Relaxed crystal structures

Ra10V6O25 (P-6), relaxed in r2SCAN:
{"group": "P-6", "cell": {"a": 10.709, "c": 8.078}, "sites": [["Ra", "2h", "1/3", "2/3", 0.2449], ["Ra", "2i", "2/3", "1/3", 0.2474], ["Ra", "3j", 0.2265, 0.9839, 0], ["Ra", "3k", 0.7409, 0.0166, 0.5], ["V", "3j", 0.4085, 0.3735, 0], ["V", "3k", 0.6054, 0.6395, 0.5], ["O", "3j", 0.3374, 0.4863, 0], ["O", "3k", 0.6747, 0.5249, 0.5], ["O", "3j", 0.5926, 0.4669, 0], ["O", "3k", 0.4195, 0.5434, 0.5], ["O", "6l", 0.3561, 0.2659, 0.1725], ["O", "6l", 0.6617, 0.7519, 0.3334], ["O", "1a", 0, 0, 0]]}

Ca10V6O25 (P-3), no spin, relaxed in r2SCAN:
{"group": "P-3", "cell": {"a": 9.793, "c": 6.775}, "sites": [["Ca", "2d", "1/3", "2/3", -0.0164], ["Ca", "2d", "1/3", "2/3", 0.4792], ["Ca", "6g", 0.241, 0.0118, 0.2288], ["V", "6g", 0.4016, 0.3744, 0.2597], ["O", "6g", 0.3269, 0.4963, 0.2388], ["O", "6g", 0.6041, 0.4745, 0.2892], ["O", "6g", 0.3674, 0.2637, 0.0521], ["O", "6g", 0.3039, 0.2359, 0.4366], ["O", "1a", 0, 0, 0]]}

Sr19V12O49 (P3), relaxed in r2SCAN:
{"group": "P3", "cell": {"a": 10.091, "c": 14.889}, "sites": [["Sr", "1b", "1/3", "2/3", 0.122], ["Sr", "1b", "1/3", "2/3", 0.3813], ["Sr", "1b", "1/3", "2/3", 0.6425], ["Sr", "1b", "1/3", "2/3", 0.8889], ["Sr", "1c", "2/3", "1/3", 0.3887], ["Sr", "1c", "2/3", "1/3", 0.6429], ["Sr", "1c", "2/3", "1/3", 0.9111], ["Sr", "3d", 0.2188, 0.9921, 0.014], ["Sr", "3d", 0.7348, 0.0271, 0.2547], ["Sr", "3d", 0.2737, 0.9849, 0.5117], ["Sr", "3d", 0.7406, 0.0134, 0.7752], ["V", "3d", 0.3992, 0.3761, 0.0138], ["V", "3d", 0.6148, 0.6506, 0.2684], ["V", "3d", 0.3843, 0.3536, 0.5184], ["V", "3d", 0.6079, 0.6377, 0.7619], ["O", "3d", 0.301, 0.4758, 0.0042], ["O", "3d", 0.6866, 0.5345, 0.2909], ["O", "3d", 0.3242, 0.485, 0.52], ["O", "3d", 0.6806, 0.5172, 0.7604], ["O", "3d", 0.5877, 0.4915, 1.0291], ["O", "3d", 0.4235, 0.5478, 0.2385], ["O", "3d", 0.5821, 0.4498, 0.513], ["O", "3d", 0.4098, 0.538, 0.7661], ["O", "3d", 0.3079, 0.2442, 0.0962], ["O", "3d", 0.3836, 0.2718, 0.919], ["O", "3d", 0.3057, 0.2291, 0.4308], ["O", "3d", 0.3312, 0.2392, 0.6105], ["O", "3d", 0.7335, 0.7888, 0.1955], ["O", "3d", 0.6168, 0.7471, 0.3637], ["O", "3d", 0.6587, 0.7534, 0.6694], ["O", "3d", 0.6797, 0.7608, 0.849], ["O", "1a", 0, 0, -0.0342]]}

Sr19V12O49 (P3), no spin, relaxed in r2SCAN:
{"group": "P3", "cell": {"a": 10.108, "c": 14.861}, "sites": [["Sr", "1b", "1/3", "2/3", 0.13], ["Sr", "1b", "1/3", "2/3", 0.3762], ["Sr", "1b", "1/3", "2/3", 0.633], ["Sr", "1b", "1/3", "2/3", 0.8825], ["Sr", "1c", "2/3", "1/3", 0.3558], ["Sr", "1c", "2/3", "1/3", 0.6239], ["Sr", "1c", "2/3", "1/3", 0.902], ["Sr", "3d", 0.262, 0.989, 0.0131], ["Sr", "3d", 0.7761, 0.0094, 0.2546], ["Sr", "3d", 0.2618, 0.9792, 0.4934], ["Sr", "3d", 0.724, 0.0162, 0.7584], ["V", "3d", 0.384, 0.3587, 0.0055], ["V", "3d", 0.5955, 0.634, 0.2568], ["V", "3d", 0.3928, 0.3612, 0.5079], ["V", "3d", 0.6174, 0.6473, 0.7547], ["O", "3d", 0.3066, 0.4769, -0.0039], ["O", "3d", 0.7046, 0.5511, 0.2693], ["O", "3d", 0.3296, 0.4898, 0.5154], ["O", "3d", 0.6758, 0.5158, 0.756], ["O", "3d", 0.5756, 0.4633, 0.0207], ["O", "3d", 0.4023, 0.5188, 0.2489], ["O", "3d", 0.5841, 0.4551, 0.4818], ["O", "3d", 0.4195, 0.5522, 0.7595], ["O", "3d", 0.278, 0.2208, 0.0823], ["O", "3d", 0.3652, 0.255, 0.91], ["O", "3d", 0.2779, 0.22, 0.4354], ["O", "3d", 0.3801, 0.2701, 0.607], ["O", "3d", 0.6487, 0.7494, 0.1647], ["O", "3d", 0.6201, 0.7459, 0.3495], ["O", "3d", 0.6744, 0.7609, 0.6611], ["O", "3d", 0.6925, 0.7728, 0.842], ["O", "1a", 0, 0, 0.2671]]}
